Relaxed structures from a DFT study of the (-201) twin boundary in monoclinic HfO2

They can include metastable forms and reference structures, such as a clean host or a free molecule. Learned potentials proposed many of the starting structures, and made any amorphous part.

One form of the boundary (48 Hf and 96 O atoms), relaxed in r2SCAN:
144
Lattice="5.1817 0 0 0 10.9759 0 0.4335 -4.6984 30.3906" pbc="T T T"
O 1.337 5.665 0.199
Hf 2.798 7.212 0.393
O 3.434 9.266 0.49
O 0.851 10.342 0.741
Hf 0.209 1.404 0.826
O 3.921 2.948 0.992
O 1.241 3.308 1.39
Hf 4.973 4.874 1.597
O 4.342 6.929 1.697
O 1.746 8.007 1.973
Hf 2.401 10.026 2.071
O 3.873 0.59 2.237
O 1.361 0.952 2.638
Hf 2.786 2.532 2.765
O 3.396 4.59 2.852
O 0.842 5.674 3.155
Hf 0.196 7.675 3.281
O 3.926 9.25 3.463
O 1.268 9.584 3.922
Hf 5.018 0.177 4.025
O 4.34 2.213 4.054
O 1.695 3.342 4.283
Hf 2.396 5.276 4.514
O 3.797 6.997 4.672
O 1.302 7.161 5.151
Hf 2.774 8.767 5.311
O 3.595 -0.25 5.409
O 4.147 4.719 5.503
O 0.906 1.102 5.637
Hf 0.107 3.042 5.628
Hf 4.979 6.387 6.446
O 1.416 4.614 6.519
O 3.651 2.446 6.79
O 4.119 8.294 6.795
Hf 2.498 0.639 6.859
O 1.583 9.708 6.902
O 0.978 7.212 7.977
Hf 2.74 3.752 8.148
O 4.094 5.344 8.098
O 3.896 -0.143 8.314
Hf 5.25 9.242 8.264
O 1.83 1.725 8.435
O 1.226 4.22 9.511
O 3.872 2.806 9.618
Hf 0.309 6.127 9.553
O 4.338 7.934 9.621
O 1.395 -0.871 9.889
Hf 3.01 0.9 9.966
O 1.901 6.589 10.774
Hf 2.7 8.531 10.78
O 3.845 -0.768 10.907
O 4.394 5.236 11.004
Hf 5.217 3.278 11.102
O 1.506 1.674 11.262
O 4.192 1.51 11.741
Hf 0.411 -0.208 11.896
O 1.108 8.831 12.119
Hf 2.967 5.662 12.386
O 3.645 7.701 12.355
O 1.539 4.092 12.497
O 4.065 3.76 12.952
Hf 2.618 2.189 13.139
O 1.976 0.186 13.252
O 4.602 -0.887 13.559
Hf 5.203 8.018 13.636
O 1.441 6.432 13.772
O 4.113 6.073 14.17
Hf 0.399 4.534 14.349
O 1.056 2.512 14.442
O 3.652 1.452 14.731
Hf 3.019 -0.6 14.81
O 1.564 -2.169 14.999
O 4.052 8.446 15.391
Hf 2.596 6.878 15.581
O 1.964 4.826 15.66
O 4.559 3.766 15.948
Hf 5.217 1.744 16.042
O 1.503 0.205 16.221
O 4.174 -0.154 16.619
Hf 0.412 -1.74 16.754
O 1.013 7.165 16.832
O 3.639 6.092 17.138
Hf 2.997 4.089 17.251
O 1.55 2.518 17.439
O 4.077 2.186 17.894
O 1.971 -1.424 18.036
Hf 2.648 0.615 18.005
O 4.507 -2.553 18.272
Hf 5.204 6.486 18.494
O 1.424 4.767 18.649
O 4.109 4.604 19.128
Hf 0.398 2.999 19.288
O 1.221 1.041 19.386
O 1.771 7.046 19.483
Hf 2.915 -2.253 19.611
O 3.714 -0.312 19.617
Hf 2.605 5.377 20.424
O 4.22 7.148 20.501
O 1.277 -1.657 20.77
Hf 5.307 0.151 20.838
O 1.743 3.472 20.773
O 4.389 2.057 20.88
O 3.785 4.552 21.955
Hf 0.366 -2.965 22.127
O 1.719 6.42 22.077
Hf 2.875 2.525 22.243
O 1.521 0.933 22.293
O 4.637 -0.934 22.414
O 4.033 -3.431 23.488
Hf 3.118 5.638 23.531
O 1.497 -2.017 23.596
O 1.964 3.831 23.601
Hf 0.636 -0.11 23.944
O 4.2 1.663 23.872
Hf 5.508 3.236 24.763
O 4.709 5.176 24.753
O 1.468 1.558 24.888
O 2.02 6.528 24.981
Hf 2.841 -2.49 25.08
O 4.313 -0.883 25.24
O 1.818 -0.72 25.718
Hf 3.219 1.001 25.877
O 3.921 2.935 26.107
O 1.275 4.064 26.336
Hf 0.598 6.101 26.366
O 4.347 -3.307 26.468
O 1.689 -2.972 26.928
Hf 5.419 -1.397 27.109
O 4.773 0.604 27.235
O 2.22 1.688 27.539
Hf 2.829 3.746 27.626
O 4.254 5.326 27.753
O 1.742 5.687 28.154
Hf 3.215 -3.749 28.32
O 3.869 -1.73 28.417
O 1.274 -0.651 28.694
Hf 0.642 1.403 28.794
O 4.374 2.969 29.001
O 1.694 3.329 29.399
O 4.765 -4.064 29.649
Hf 5.406 4.874 29.565
O 2.182 -2.988 29.901
Hf 2.817 -0.935 29.998
O 4.279 0.613 30.192

One form of the boundary (52 Hf and 104 O atoms), relaxed in r2SCAN:
156
Lattice="5.1817 0 0 0 10.9759 0 0 0 32.717" pbc="T T T"
O 1.258 5.665 0.201
Hf 4.965 7.201 0.381
O 4.343 9.243 0.483
O 1.75 10.334 0.741
Hf 2.374 1.421 0.826
O 3.848 2.973 1.013
O 1.346 3.333 1.414
Hf 2.817 4.871 1.609
O 3.436 6.914 1.709
O 0.86 7.976 1.957
Hf 0.205 10.018 2.052
O 3.919 0.585 2.179
O 1.22 0.962 2.59
Hf 4.958 2.533 2.798
O 4.372 4.606 2.903
O 1.784 5.66 3.221
Hf 2.386 7.688 3.287
O 3.863 9.184 3.445
Hf 2.778 0.161 3.935
O 1.339 9.565 3.866
O 3.398 2.227 4.034
O 0.819 3.335 4.377
Hf 0.248 5.321 4.527
O 3.972 6.922 4.737
O 1.35 7.264 5.217
Hf 5.011 8.794 5.314
O 4.258 10.779 5.272
O 1.675 0.973 5.399
Hf 2.354 2.954 5.705
O 3.824 4.595 5.794
O 1.323 4.878 6.435
Hf 2.956 6.362 6.483
Hf 0.133 0.738 6.709
O 3.958 2.25 6.734
O 0.767 9.755 6.923
O 3.899 8.199 6.962
O 1.251 2.354 7.462
Hf 4.918 3.745 7.715
O 4.076 5.621 8.053
O 4.076 0.133 8.305
Hf 4.918 9.233 8.643
O 1.251 7.842 8.897
O 3.899 2.711 9.397
O 0.767 4.267 9.435
Hf 0.133 6.226 9.649
O 3.958 7.738 9.624
Hf 2.956 0.874 9.875
O 1.323 10.366 9.923
O 3.824 10.083 10.564
Hf 2.354 8.442 10.654
Hf 5.011 3.306 11.044
O 1.675 6.461 10.959
O 1.35 1.776 11.142
O 4.258 5.291 11.086
O 3.972 1.434 11.622
Hf 0.248 10.809 11.832
O 0.819 8.823 11.982
O 3.398 7.715 12.324
Hf 2.778 5.649 12.423
O 1.339 4.078 12.493
O 3.863 3.696 12.914
O 1.784 0.172 13.137
Hf 2.386 2.2 13.071
O 4.372 10.094 13.455
Hf 4.958 8.021 13.561
O 1.22 6.45 13.768
O 3.919 6.073 14.179
Hf 0.205 4.53 14.306
O 0.86 2.488 14.402
O 3.436 1.426 14.65
Hf 2.817 10.359 14.749
O 1.346 8.821 14.944
O 3.848 8.461 15.345
Hf 2.374 6.909 15.533
O 1.75 4.846 15.618
O 4.343 3.755 15.875
Hf 4.965 1.713 15.977
O 1.258 0.178 16.158
O 3.923 10.798 16.559
Hf 0.217 9.263 16.74
O 0.839 7.221 16.842
O 3.431 6.13 17.099
Hf 2.808 4.067 17.184
O 1.334 2.515 17.372
O 3.836 2.154 17.773
Hf 2.365 0.617 17.968
O 1.746 9.55 18.067
O 4.322 8.488 18.315
Hf 4.976 6.446 18.411
O 1.263 4.903 18.538
O 3.962 4.526 18.949
Hf 0.224 2.955 19.156
O 0.81 0.882 19.262
Hf 2.796 8.776 19.646
O 3.398 10.803 19.58
O 1.318 7.28 19.803
O 3.843 6.898 20.224
Hf 2.403 5.327 20.294
O 1.784 3.261 20.393
O 4.363 2.153 20.735
Hf 4.934 0.167 20.885
O 1.21 9.541 21.095
O 0.924 5.685 21.631
O 3.832 9.199 21.575
Hf 0.17 7.67 21.673
O 3.507 4.515 21.758
Hf 2.828 2.534 22.063
O 1.357 0.893 22.153
O 3.859 0.61 22.794
Hf 2.226 10.102 22.842
O 1.224 3.238 23.093
Hf 5.048 4.75 23.068
O 4.415 6.709 23.282
O 1.283 8.264 23.32
O 3.931 3.134 23.82
Hf 0.264 1.743 24.074
O 1.106 10.843 24.412
O 1.106 5.355 24.664
Hf 0.264 7.231 25.002
O 3.931 8.622 25.255
O 4.415 1.221 25.794
O 1.283 2.777 25.755
O 1.224 8.726 25.983
Hf 5.048 10.238 26.008
Hf 2.226 4.614 26.234
O 3.859 6.097 26.282
O 1.357 6.381 26.923
Hf 2.828 8.022 27.012
O 3.507 10.003 27.318
O 0.924 0.197 27.445
Hf 0.17 2.182 27.403
O 3.832 3.712 27.5
O 1.21 4.054 27.98
Hf 4.934 5.655 28.19
O 4.363 7.641 28.34
O 1.784 8.749 28.683
Hf 2.403 10.815 28.782
O 3.843 1.41 28.851
O 1.318 1.792 29.272
Hf 2.796 3.288 29.43
O 3.398 5.315 29.496
O 0.81 6.37 29.814
Hf 0.224 8.443 29.919
O 3.962 10.014 30.127
O 1.263 10.39 30.538
Hf 4.976 0.958 30.665
O 4.322 3 30.76
O 1.746 4.062 31.008
Hf 2.365 6.105 31.108
O 3.836 7.642 31.303
O 1.334 8.003 31.704
Hf 2.808 9.555 31.891
O 3.431 0.642 31.976
O 0.839 1.733 32.234
Hf 0.217 3.775 32.336
O 3.923 5.31 32.516

One form of the boundary (48 Hf and 96 O atoms), relaxed in r2SCAN:
144
Lattice="5.1817 0 0 0 10.9759 0 -0.7574 -4.5254 30.2797" pbc="T T T"
O 3.845 0.172 0.207
Hf 2.375 1.72 0.39
O 1.761 3.774 0.48
O 4.345 4.842 0.754
Hf 4.972 6.898 0.822
O 1.262 8.452 0.99
O 3.948 8.803 1.401
Hf 0.224 10.363 1.595
O 0.818 1.448 1.686
O 3.421 2.492 1.983
Hf 2.782 4.532 2.07
O 1.32 6.081 2.197
O 3.811 6.441 2.611
Hf 2.391 8.021 2.764
O 1.83 10.113 2.828
O 4.388 0.171 3.201
Hf 4.974 2.196 3.288
O 1.244 3.729 3.438
O 3.923 4.073 3.911
Hf 0.172 5.657 3.969
O 0.781 7.753 3.976
O 3.43 8.817 4.341
Hf 2.82 -0.191 4.493
O 1.375 1.479 4.684
O 3.892 1.704 5.234
O 1.705 5.34 5.236
Hf 2.38 3.318 5.325
O 1.116 -0.825 5.53
O 4.314 6.511 5.526
Hf -0.139 8.464 5.625
Hf 0.33 0.842 6.41
O 3.911 -0.789 6.504
O 1.54 7.87 6.651
Hf 2.71 6.198 6.805
O 1.133 2.719 6.88
O 3.197 4.239 6.991
O 1.509 0.055 7.921
Hf 2.478 9.185 7.909
O 3.841 7.494 8.035
O 1.175 5.685 8.167
Hf 1.935 3.791 8.659
O 3.428 2.439 8.985
O 1.141 8.272 9.326
O 0.911 2.249 9.512
O 3.197 -1.132 9.636
Hf -0.044 6.541 9.637
Hf 2.345 0.807 9.706
O 3.522 4.967 9.891
O 0.859 4.666 10.426
Hf 4.57 3.062 10.648
O 1.161 -0.201 10.979
O 3.802 1.1 11.057
Hf 2.031 8.845 11.122
O 3.53 7.339 11.152
O 0.936 7.014 11.536
Hf 2.442 5.43 11.754
O 3.08 3.465 11.998
O 0.512 2.26 12.24
Hf -0.192 0.24 12.429
O 3.536 -1.315 12.514
O 0.896 -1.71 12.931
Hf 4.587 7.758 13.041
O 3.923 5.765 13.147
O 1.339 4.664 13.363
Hf 2 2.623 13.544
O 3.451 1.052 13.805
O 0.948 0.668 14.172
Hf 2.422 -0.856 14.341
O 3.086 8.091 14.405
O 0.488 6.99 14.593
Hf -0.16 4.953 14.7
O 3.548 3.407 14.965
O 0.876 3.043 15.315
Hf 4.584 1.497 15.58
O 3.936 -0.54 15.686
O 1.339 -1.64 15.874
Hf 2.003 7.306 15.938
O 3.477 5.783 16.108
O 0.974 5.398 16.475
Hf 2.425 3.828 16.735
O 3.085 1.787 16.917
O 0.501 0.686 17.132
Hf -0.162 -1.308 17.239
O 3.529 8.16 17.349
O 0.888 7.766 17.766
Hf 4.616 6.21 17.85
O 3.912 4.19 18.04
O 1.344 2.986 18.282
Hf 1.983 1.021 18.526
O 3.489 -0.564 18.743
O 0.894 -0.888 19.127
Hf 2.393 -2.395 19.158
O 0.622 5.35 19.223
O 3.264 6.652 19.301
Hf -0.146 3.388 19.632
O 3.566 1.784 19.853
O 0.902 1.483 20.389
Hf 4.468 -0.09 20.643
Hf 2.079 5.643 20.574
O 1.227 7.582 20.643
O 3.513 4.201 20.768
O 3.283 -1.822 20.954
O 0.996 4.011 21.295
Hf 2.489 2.659 21.62
O 3.249 0.765 22.112
O 0.583 -1.044 22.244
Hf 1.946 -2.734 22.371
O 2.916 6.395 22.358
O 1.227 2.212 23.288
O 3.292 3.731 23.4
Hf 1.714 0.253 23.475
O 2.884 -1.419 23.629
O 0.514 7.24 23.775
Hf 4.095 5.608 23.87
Hf 4.563 -2.013 24.655
O 3.309 7.275 24.75
O 0.11 -0.06 24.754
O 2.719 1.11 25.044
Hf 2.044 3.133 24.955
O 0.532 4.747 25.046
O 3.049 4.972 25.596
Hf 1.605 6.641 25.787
O 0.995 -2.367 25.939
O 3.644 -1.303 26.303
Hf 4.253 0.793 26.31
O 0.502 2.377 26.369
O 3.181 2.721 26.841
Hf -0.55 4.254 26.992
O 0.036 6.28 27.079
O 2.594 -3.662 27.452
Hf 2.033 -1.57 27.516
O 0.614 0.009 27.668
O 3.104 0.369 28.083
Hf 1.642 1.919 28.21
O 1.003 3.958 28.297
O 3.606 5.002 28.593
Hf 4.201 -3.912 28.685
O 0.477 -2.353 28.879
O 3.162 -2.002 29.289
Hf -0.548 -0.448 29.458
O 0.08 1.609 29.526
O 2.663 2.677 29.8
Hf 2.049 4.731 29.89
O 0.579 6.278 30.073
